Relaxed structures from a DFT study of Mo(NH2)(CO)3 adsorbed on Mo/N-terminated β-Mo2N(001)

They can include metastable forms and reference structures, such as a clean host or a free molecule. Learned potentials proposed many of the starting structures, and made any amorphous part.

A slab (C3H2Mo73N37O3), relaxed in rev-vdW-DF2 with the first 72 atoms held:
118
Lattice="12.0037 0 0 -3.0009 9.0027 0 0 0 27.5" pbc="T T F"
Mo 1.511 1.5 6
Mo 7.512 1.5 6
Mo -1.49 4.501 6
Mo 4.511 4.501 6
Mo 1.51 7.502 6
Mo 7.512 7.502 6
N 0.01 0 6.094
N 6.012 0 6.094
N 3.011 3.001 6.094
N 9.013 3.001 6.094
N 0.01 6.002 6.094
N 6.012 6.002 6.094
Mo 4.511 1.5 6.189
Mo 10.513 1.5 6.189
Mo 1.511 4.501 6.189
Mo 7.512 4.501 6.189
Mo -1.49 7.502 6.189
Mo 4.511 7.502 6.189
Mo 3.011 0 7.997
Mo 9.013 0 7.997
Mo 0.01 3.001 7.997
Mo 6.012 3.001 7.997
Mo 3.011 6.002 7.997
Mo 9.013 6.002 7.997
N 1.511 1.5 8.091
N 7.512 1.5 8.091
N -1.49 4.501 8.091
N 4.511 4.501 8.091
N 1.51 7.502 8.091
N 7.512 7.502 8.091
Mo 0.01 0 8.185
Mo 6.012 0 8.185
Mo 3.011 3.001 8.185
Mo 9.013 3.001 8.185
Mo 0.01 6.002 8.185
Mo 6.012 6.002 8.185
Mo 4.511 1.5 9.993
Mo 10.513 1.5 9.993
Mo 1.511 4.501 9.993
Mo 7.512 4.501 9.993
Mo -1.49 7.502 9.993
Mo 4.511 7.502 9.993
N 3.011 0 10.088
N 9.013 0 10.088
N 0.01 3.001 10.088
N 6.012 3.001 10.088
N 3.011 6.002 10.088
N 9.013 6.002 10.088
Mo 1.511 1.5 10.182
Mo 7.512 1.5 10.182
Mo -1.49 4.501 10.182
Mo 4.511 4.501 10.182
Mo 1.51 7.502 10.182
Mo 7.512 7.502 10.182
Mo 0.01 0 11.99
Mo 6.012 0 11.99
Mo 3.011 3.001 11.99
Mo 9.013 3.001 11.99
Mo 0.01 6.002 11.99
Mo 6.012 6.002 11.99
N 4.511 1.5 12.084
N 10.513 1.5 12.084
N 1.511 4.501 12.084
N 7.512 4.501 12.084
N -1.49 7.502 12.084
N 4.511 7.502 12.084
Mo 3.011 0 12.178
Mo 9.013 0 12.178
Mo 0.01 3.001 12.178
Mo 6.012 3.001 12.178
Mo 3.011 6.002 12.178
Mo 9.013 6.002 12.178
Mo 4.536 4.515 13.922
N 3.022 3.006 14.034
N 6.032 6.003 14.032
N -0.002 0.013 14.071
N 9.012 3.002 14.061
N -0.011 6.026 14.059
N 3.04 8.975 14.064
Mo 4.487 1.449 14.208
Mo 7.545 1.447 14.172
Mo 1.509 1.505 14.171
Mo -1.49 4.516 14.173
Mo 1.485 4.482 14.206
Mo 1.469 7.535 14.157
Mo 7.489 7.502 14.188
Mo 10.468 1.474 14.268
Mo 7.582 4.593 14.252
Mo -1.501 7.485 14.263
Mo 4.595 7.557 14.257
Mo 9.009 0.019 16.015
Mo 5.925 2.952 15.985
Mo 0.075 3.093 16.049
N 4.578 4.548 15.957
Mo 2.963 5.893 15.979
Mo 9.025 6.028 16.001
Mo 0.036 0.015 16.056
Mo 3.099 0.058 16.061
Mo 5.932 0.107 16.101
Mo 2.968 2.935 16.08
Mo 8.975 3.03 16.05
Mo 0.112 5.865 16.097
Mo 6.098 6.072 16.135
N 7.543 1.497 16.342
N 10.448 4.517 16.322
N 1.52 7.478 16.27
N 1.475 1.478 16.35
N 7.563 7.566 16.386
C 4.523 2.202 17.456
C 2.231 4.489 17.457
O 4.531 0.854 17.641
O 0.885 4.478 17.643
Mo 4.164 4.137 18.139
N 5.719 5.722 18.268
H 6.538 5.394 18.792
H 5.378 6.544 18.777
C 3.635 3.605 19.972
O 3.284 3.245 21.022

A slab (C3H2Mo73N37O3), relaxed in rev-vdW-DF2 with the first 72 atoms held:
118
Lattice="12.0037 0 0 -3.0009 9.0027 0 0 0 27.5" pbc="T T F"
Mo 1.511 1.5 6
Mo 7.512 1.5 6
Mo -1.49 4.501 6
Mo 4.511 4.501 6
Mo 1.51 7.502 6
Mo 7.512 7.502 6
N 0.01 0 6.094
N 6.012 0 6.094
N 3.011 3.001 6.094
N 9.013 3.001 6.094
N 0.01 6.002 6.094
N 6.012 6.002 6.094
Mo 4.511 1.5 6.189
Mo 10.513 1.5 6.189
Mo 1.511 4.501 6.189
Mo 7.512 4.501 6.189
Mo -1.49 7.502 6.189
Mo 4.511 7.502 6.189
Mo 3.011 0 7.997
Mo 9.013 0 7.997
Mo 0.01 3.001 7.997
Mo 6.012 3.001 7.997
Mo 3.011 6.002 7.997
Mo 9.013 6.002 7.997
N 1.511 1.5 8.091
N 7.512 1.5 8.091
N -1.49 4.501 8.091
N 4.511 4.501 8.091
N 1.51 7.502 8.091
N 7.512 7.502 8.091
Mo 0.01 0 8.185
Mo 6.012 0 8.185
Mo 3.011 3.001 8.185
Mo 9.013 3.001 8.185
Mo 0.01 6.002 8.185
Mo 6.012 6.002 8.185
Mo 4.511 1.5 9.993
Mo 10.513 1.5 9.993
Mo 1.511 4.501 9.993
Mo 7.512 4.501 9.993
Mo -1.49 7.502 9.993
Mo 4.511 7.502 9.993
N 3.011 0 10.088
N 9.013 0 10.088
N 0.01 3.001 10.088
N 6.012 3.001 10.088
N 3.011 6.002 10.088
N 9.013 6.002 10.088
Mo 1.511 1.5 10.182
Mo 7.512 1.5 10.182
Mo -1.49 4.501 10.182
Mo 4.511 4.501 10.182
Mo 1.51 7.502 10.182
Mo 7.512 7.502 10.182
Mo 0.01 0 11.99
Mo 6.012 0 11.99
Mo 3.011 3.001 11.99
Mo 9.013 3.001 11.99
Mo 0.01 6.002 11.99
Mo 6.012 6.002 11.99
N 4.511 1.5 12.084
N 10.513 1.5 12.084
N 1.511 4.501 12.084
N 7.512 4.501 12.084
N -1.49 7.502 12.084
N 4.511 7.502 12.084
Mo 3.011 0 12.178
Mo 9.013 0 12.178
Mo 0.01 3.001 12.178
Mo 6.012 3.001 12.178
Mo 3.011 6.002 12.178
Mo 9.013 6.002 12.178
Mo 7.481 7.535 13.93
N 0.008 0.001 14.046
N 5.995 6.015 14.043
N 6 0.016 14.054
N 3.021 2.993 14.074
N 9.011 3.008 14.062
Mo -1.427 4.445 14.149
N 0.026 5.991 14.067
Mo 1.513 1.478 14.182
Mo 7.482 1.54 14.164
Mo 10.515 1.527 14.249
Mo 7.422 4.43 14.203
Mo 4.539 4.498 14.185
Mo 1.49 7.514 14.169
Mo -1.411 7.583 14.202
Mo 4.516 1.496 14.27
Mo 1.499 4.481 14.269
Mo 4.501 7.506 14.262
Mo 8.992 6.025 15.949
Mo -0.001 2.994 16.009
Mo 3.013 5.997 15.992
N 7.484 7.542 15.964
Mo 3.06 8.951 16.043
Mo 6.003 8.998 16.019
Mo 3.013 2.996 16.061
Mo 6.087 3.057 16.065
Mo 8.928 3.09 16.089
Mo 6.042 5.881 16.091
Mo -0.066 6.092 16.102
Mo -0.038 8.924 16.055
Mo -2.853 8.979 16.09
N 7.492 1.488 16.295
N -1.452 4.465 16.29
N 1.559 7.5 16.31
N 1.55 1.534 16.377
N 4.469 4.484 16.378
C 7.565 5.181 17.454
C -2.17 7.448 17.45
O 7.631 3.851 17.671
O -0.839 7.375 17.668
Mo 7.893 7.117 18.115
N 6.33 8.685 18.185
H 9.63 0.544 18.656
H 5.478 8.382 18.671
C 8.377 6.603 19.975
O 8.692 6.262 21.042

A slab (C3H2Mo73N37O3), relaxed in rev-vdW-DF2 with the first 72 atoms held:
118
Lattice="12.0037 0 0 -3.0009 9.0027 0 0 0 27.5" pbc="T T F"
Mo 1.511 1.5 6
Mo 7.512 1.5 6
Mo -1.49 4.501 6
Mo 4.511 4.501 6
Mo 1.51 7.502 6
Mo 7.512 7.502 6
N 0.01 0 6.094
N 6.012 0 6.094
N 3.011 3.001 6.094
N 9.013 3.001 6.094
N 0.01 6.002 6.094
N 6.012 6.002 6.094
Mo 4.511 1.5 6.189
Mo 10.513 1.5 6.189
Mo 1.511 4.501 6.189
Mo 7.512 4.501 6.189
Mo -1.49 7.502 6.189
Mo 4.511 7.502 6.189
Mo 3.011 0 7.997
Mo 9.013 0 7.997
Mo 0.01 3.001 7.997
Mo 6.012 3.001 7.997
Mo 3.011 6.002 7.997
Mo 9.013 6.002 7.997
N 1.511 1.5 8.091
N 7.512 1.5 8.091
N -1.49 4.501 8.091
N 4.511 4.501 8.091
N 1.51 7.502 8.091
N 7.512 7.502 8.091
Mo 0.01 0 8.185
Mo 6.012 0 8.185
Mo 3.011 3.001 8.185
Mo 9.013 3.001 8.185
Mo 0.01 6.002 8.185
Mo 6.012 6.002 8.185
Mo 4.511 1.5 9.993
Mo 10.513 1.5 9.993
Mo 1.511 4.501 9.993
Mo 7.512 4.501 9.993
Mo -1.49 7.502 9.993
Mo 4.511 7.502 9.993
N 3.011 0 10.088
N 9.013 0 10.088
N 0.01 3.001 10.088
N 6.012 3.001 10.088
N 3.011 6.002 10.088
N 9.013 6.002 10.088
Mo 1.511 1.5 10.182
Mo 7.512 1.5 10.182
Mo -1.49 4.501 10.182
Mo 4.511 4.501 10.182
Mo 1.51 7.502 10.182
Mo 7.512 7.502 10.182
Mo 0.01 0 11.99
Mo 6.012 0 11.99
Mo 3.011 3.001 11.99
Mo 9.013 3.001 11.99
Mo 0.01 6.002 11.99
Mo 6.012 6.002 11.99
N 4.511 1.5 12.084
N 10.513 1.5 12.084
N 1.511 4.501 12.084
N 7.512 4.501 12.084
N -1.49 7.502 12.084
N 4.511 7.502 12.084
Mo 3.011 0 12.178
Mo 9.013 0 12.178
Mo 0.01 3.001 12.178
Mo 6.012 3.001 12.178
Mo 3.011 6.002 12.178
Mo 9.013 6.002 12.178
N -0.001 0.011 14.04
N 9.004 3.009 14.045
N 6.002 6.009 14.049
Mo 7.485 7.534 13.97
N 6.009 0.002 14.064
N 3.019 2.989 14.074
Mo -1.445 4.461 14.119
N 0.024 5.992 14.062
Mo 1.514 1.474 14.178
Mo 7.506 1.53 14.173
Mo 7.434 4.438 14.239
Mo 4.528 4.501 14.171
Mo 1.496 7.503 14.177
Mo -1.434 7.569 14.204
Mo 4.543 1.523 14.264
Mo 10.484 1.531 14.271
Mo 1.498 4.49 14.263
Mo 4.518 7.494 14.278
Mo 9.036 6.038 15.918
Mo 0.001 3.01 15.992
Mo 5.971 2.967 15.988
Mo 3.02 5.981 15.989
N 7.469 7.504 16.013
Mo 0.143 0.016 16.079
Mo 2.98 3.007 16.061
Mo 8.933 3.086 16.101
Mo 5.984 5.91 16.077
Mo -0.056 6.11 16.093
Mo -0.031 8.913 16.061
Mo 3.042 8.977 16.052
Mo 6.011 9 16.052
N -1.45 4.473 16.243
N 7.484 1.526 16.321
N 1.584 7.492 16.322
N 1.545 1.538 16.373
N 4.482 4.46 16.384
C -2.161 7.548 17.428
O -0.834 7.444 17.647
C 8.098 5.114 17.956
O 8.265 3.888 18.065
Mo 7.919 7.048 18.102
N 6.363 8.691 18.211
H 9.682 0.542 18.683
H 5.514 8.402 18.71
C 8.309 6.627 20.02
O 8.575 6.317 21.107

A slab (C3H2Mo73N37O3), relaxed in rev-vdW-DF2 with the first 72 atoms held:
118
Lattice="12.0037 0 0 -3.0009 9.0027 0 0 0 27.5" pbc="T T F"
Mo 1.511 1.5 6
Mo 7.512 1.5 6
Mo -1.49 4.501 6
Mo 4.511 4.501 6
Mo 1.51 7.502 6
Mo 7.512 7.502 6
N 0.01 0 6.094
N 6.012 0 6.094
N 3.011 3.001 6.094
N 9.013 3.001 6.094
N 0.01 6.002 6.094
N 6.012 6.002 6.094
Mo 4.511 1.5 6.189
Mo 10.513 1.5 6.189
Mo 1.511 4.501 6.189
Mo 7.512 4.501 6.189
Mo -1.49 7.502 6.189
Mo 4.511 7.502 6.189
Mo 3.011 0 7.997
Mo 9.013 0 7.997
Mo 0.01 3.001 7.997
Mo 6.012 3.001 7.997
Mo 3.011 6.002 7.997
Mo 9.013 6.002 7.997
N 1.511 1.5 8.091
N 7.512 1.5 8.091
N -1.49 4.501 8.091
N 4.511 4.501 8.091
N 1.51 7.502 8.091
N 7.512 7.502 8.091
Mo 0.01 0 8.185
Mo 6.012 0 8.185
Mo 3.011 3.001 8.185
Mo 9.013 3.001 8.185
Mo 0.01 6.002 8.185
Mo 6.012 6.002 8.185
Mo 4.511 1.5 9.993
Mo 10.513 1.5 9.993
Mo 1.511 4.501 9.993
Mo 7.512 4.501 9.993
Mo -1.49 7.502 9.993
Mo 4.511 7.502 9.993
N 3.011 0 10.088
N 9.013 0 10.088
N 0.01 3.001 10.088
N 6.012 3.001 10.088
N 3.011 6.002 10.088
N 9.013 6.002 10.088
Mo 1.511 1.5 10.182
Mo 7.512 1.5 10.182
Mo -1.49 4.501 10.182
Mo 4.511 4.501 10.182
Mo 1.51 7.502 10.182
Mo 7.512 7.502 10.182
Mo 0.01 0 11.99
Mo 6.012 0 11.99
Mo 3.011 3.001 11.99
Mo 9.013 3.001 11.99
Mo 0.01 6.002 11.99
Mo 6.012 6.002 11.99
N 4.511 1.5 12.084
N 10.513 1.5 12.084
N 1.511 4.501 12.084
N 7.512 4.501 12.084
N -1.49 7.502 12.084
N 4.511 7.502 12.084
Mo 3.011 0 12.178
Mo 9.013 0 12.178
Mo 0.01 3.001 12.178
Mo 6.012 3.001 12.178
Mo 3.011 6.002 12.178
Mo 9.013 6.002 12.178
N 0.014 6.001 14.03
N 5.993 6.018 14.045
N -2.978 8.994 14.04
N 5.983 0.03 14.055
N 3.002 3.014 14.072
N 9.024 2.997 14.052
Mo -1.44 4.448 14.053
Mo 7.529 7.508 14.12
Mo 1.496 1.479 14.188
Mo 7.498 1.545 14.156
Mo 4.523 4.527 14.195
Mo 7.442 4.46 14.199
Mo 1.476 7.501 14.164
Mo 4.489 7.529 14.239
Mo 4.458 1.476 14.259
Mo 10.518 1.496 14.268
Mo 1.495 4.513 14.277
Mo -1.443 7.577 14.256
Mo 9.006 5.915 15.928
Mo 5.934 8.959 15.946
Mo 3.025 0.045 15.986
Mo 0.004 3.012 15.978
Mo 3.024 6.027 15.998
Mo 3.021 8.983 16.04
Mo 8.876 3.034 16.08
Mo 3.014 3.056 16.061
Mo 6.068 3.07 16.058
Mo 6.064 5.942 16.111
Mo 0.016 6.073 16.087
Mo 0.019 0.126 16.179
N -1.452 4.455 16.169
N 7.496 7.613 16.238
N 7.476 1.453 16.305
N 1.517 7.531 16.323
N 1.574 1.555 16.359
N 4.474 4.535 16.363
C 7.501 5.131 17.424
O 7.508 3.788 17.613
C -1.768 6.659 18.142
O -0.569 6.39 18.18
Mo 8.379 6.971 18.165
N 11.568 0.184 18.317
H 10.748 0.754 18.539
H 0.323 0.517 18.918
C 8.524 6.167 20.002
O 8.664 5.634 21.021
